Relaxed surfaces of RhCo4 (P21/m)

Miller indices refer to the conventional cell with roughly a = 4.4 Å, b = 4.1 Å, c = 6.7 Å, beta = 109.1°. A slab's termination, or an adsorbate's site, needn't be the most stable one. Unless it was free, the lattice is the bulk crystal's, which may come from another functional.

A (010) slab (24 Co and 6 Rh atoms, net moment 50.7 μB), relaxed in r2SCAN:
30
Lattice="4.4111 0 0 -2.2016 6.3434 0 0 0 24.5637" pbc="T T F"
Rh -1.463 5.084 7.108
Co 2.949 0.013 7.204
Co 0.792 1.322 7.232
Co 2.951 2.529 7.228
Co 0.741 3.776 7.225
Co -0.712 3.827 9.142
Co 1.443 5.041 9.135
Co -0.693 6.34 9.143
Rh 3.712 1.271 9.22
Co 1.505 2.587 9.175
Rh -1.496 5.082 11.243
Co 0.803 1.318 11.297
Co 2.93 2.534 11.297
Co 0.712 3.76 11.268
Co 0.711 6.337 11.282
Co 1.499 0.007 13.281
Rh 3.706 1.261 13.321
Co 1.498 2.583 13.296
Co -0.72 3.809 13.267
Co 1.406 5.025 13.267
Rh -1.503 5.072 15.343
Co 2.903 0.003 15.421
Co 0.767 1.302 15.429
Co 2.922 2.517 15.422
Co 0.705 3.756 15.389
Co 1.469 2.568 17.339
Co -0.741 3.814 17.336
Co 1.418 5.021 17.332
Co -0.74 6.33 17.359
Rh 3.672 1.259 17.456

A (10-3) slab (40 Co and 10 Rh atoms, net moment 84.6 μB), relaxed in r2SCAN:
50
Lattice="4.0895 0 0 0 12.7253 0 0 0 23.9271" pbc="T T F"
Rh 1.022 5.041 7.153
Co 1.022 2.504 7.315
Co 1.022 7.612 7.292
Co 1.022 10.246 7.329
Co 1.022 12.704 7.343
Rh 3.067 8.922 7.816
Co 3.067 1.258 7.922
Co 3.067 3.708 7.949
Co 3.067 6.338 7.923
Co 3.067 11.51 7.967
Co 1.022 6.407 9.34
Co 1.022 3.801 9.373
Co 1.022 8.871 9.382
Co 1.022 11.402 9.376
Rh 1.022 1.258 9.46
Co 3.067 2.572 10.146
Rh 3.067 5.108 10.125
Co 3.067 7.671 10.09
Co 3.067 10.156 10.08
Co 3.067 12.628 10.133
Co 1.022 7.549 11.532
Co 1.022 5.045 11.606
Rh 1.022 10.13 11.599
Co 1.022 12.685 11.634
Co 1.022 2.628 11.651
Rh 3.067 1.278 12.328
Co 3.067 6.363 12.321
Co 3.067 8.78 12.276
Co 3.067 11.449 12.293
Co 3.067 3.859 12.395
Co 1.022 1.252 13.847
Co 1.022 3.737 13.837
Rh 1.022 6.3 13.802
Co 1.022 8.836 13.781
Co 1.022 11.505 13.794
Co 3.067 2.538 14.545
Rh 3.067 10.151 14.467
Co 3.067 0.006 14.551
Co 3.067 5.001 14.587
Co 3.067 7.607 14.554
Co 1.022 5.07 16.004
Co 1.022 7.7 15.978
Co 1.022 10.15 16.005
Co 1.022 12.623 15.96
Rh 1.022 2.486 16.111
Co 3.067 1.162 16.598
Co 3.067 3.796 16.635
Co 3.067 8.905 16.612
Co 3.067 11.429 16.584
Rh 3.067 6.367 16.774

A (20-1) slab (40 Co and 10 Rh atoms, net moment 84.7 μB), relaxed in r2SCAN:
50
Lattice="4.0895 0 0 0 12.6868 0 0 0 23.961" pbc="T T F"
Rh 3.067 7.621 7.131
Co 3.067 0.059 7.259
Co 3.067 2.619 7.298
Co 3.067 5.066 7.392
Co 3.067 10.158 7.359
Co 1.022 1.388 7.901
Co 1.022 3.809 7.943
Co 1.022 6.339 7.932
Rh 1.022 11.474 7.874
Co 1.022 8.88 7.98
Rh 3.067 1.257 9.391
Co 3.067 3.81 9.413
Co 3.067 6.403 9.361
Co 3.067 8.89 9.358
Co 3.067 11.362 9.488
Co 1.022 7.666 10.092
Co 1.022 10.122 10.125
Co 1.022 12.656 10.143
Co 1.022 2.548 10.16
Rh 1.022 5.1 10.166
Co 3.067 0.007 11.592
Co 3.067 2.574 11.604
Rh 3.067 7.605 11.603
Co 3.067 10.138 11.596
Co 3.067 5.027 11.693
Co 1.022 1.312 12.268
Co 1.022 3.765 12.357
Co 1.022 6.332 12.369
Co 1.022 8.888 12.365
Rh 1.022 11.421 12.358
Rh 3.067 1.239 13.795
Co 3.067 3.791 13.801
Co 3.067 6.37 13.818
Co 3.067 8.904 13.836
Co 3.067 11.36 13.869
Co 1.022 2.529 14.548
Co 1.022 7.664 14.473
Rh 1.022 5.082 14.57
Co 1.022 10.136 14.603
Co 1.022 12.623 14.6
Co 3.067 0.001 16.029
Co 3.067 2.531 16.018
Co 3.067 10.146 15.981
Co 3.067 4.952 16.06
Rh 3.067 7.552 16.087
Co 1.022 1.273 16.569
Co 1.022 8.868 16.602
Co 1.022 3.72 16.663
Co 1.022 6.28 16.702
Rh 1.022 11.405 16.83

A (21-1) slab (48 Co and 12 Rh atoms, net moment 102.1 μB), relaxed in r2SCAN:
60
Lattice="7.8619 0 0 -2.3722 7.4978 0 0 0 24.4917" pbc="T T F"
Rh 0.336 2.637 7.209
Co 2.392 1.159 7.255
Co 6.193 4.254 7.303
Co 3.961 5.672 7.305
Co 1.979 7.239 7.346
Rh 3.882 3.136 7.416
Co 0.111 0.017 7.525
Co 5.936 1.603 7.585
Co 1.76 4.657 7.641
Co -0.184 6.088 7.592
Co 5.784 5.691 9.121
Co 4.068 1.296 9.198
Co 2.001 2.767 9.155
Co -0.055 4.257 9.192
Rh 3.759 7.26 9.219
Co 5.531 3.202 9.407
Co 3.486 4.7 9.422
Rh 1.744 0.247 9.464
Co -0.285 1.837 9.546
Co 1.446 6.248 9.485
Co 5.684 1.411 11.136
Co 3.662 2.768 11.083
Rh 1.629 4.352 11.125
Co -0.448 5.848 11.127
Co 5.37 7.361 11.152
Co 3.43 0.315 11.405
Co 1.354 1.839 11.404
Co -0.699 3.343 11.423
Rh 5.097 4.83 11.392
Co 3.046 6.405 11.51
Co -0.821 7.378 12.981
Rh 7.363 1.454 13.099
Co 5.296 2.942 13.069
Co 3.243 4.445 13.088
Co 1.168 5.97 13.087
Co 4.718 6.422 13.34
Co 5.046 0.437 13.365
Rh 2.969 1.933 13.366
Co 0.936 3.517 13.408
Co -1.086 4.874 13.356
Co 4.882 4.448 14.946
Co 3.152 0.037 15.007
Rh 2.853 6.038 15.028
Co 1.112 1.585 15.07
Co -0.933 3.083 15.084
Co 4.652 2.028 15.299
Co 2.597 3.518 15.337
Co 0.53 4.989 15.294
Rh -1.534 6.523 15.273
Co 6.676 0.594 15.371
Co 4.782 0.197 16.9
Co 2.838 1.628 16.851
Co -1.339 4.681 16.906
Co 4.486 6.267 16.967
Rh 0.716 3.149 17.076
Co 0.246 6.544 17.145
Co 0.637 0.613 17.186
Co 6.266 2.031 17.189
Co 2.205 5.126 17.236
Rh 4.262 3.647 17.282
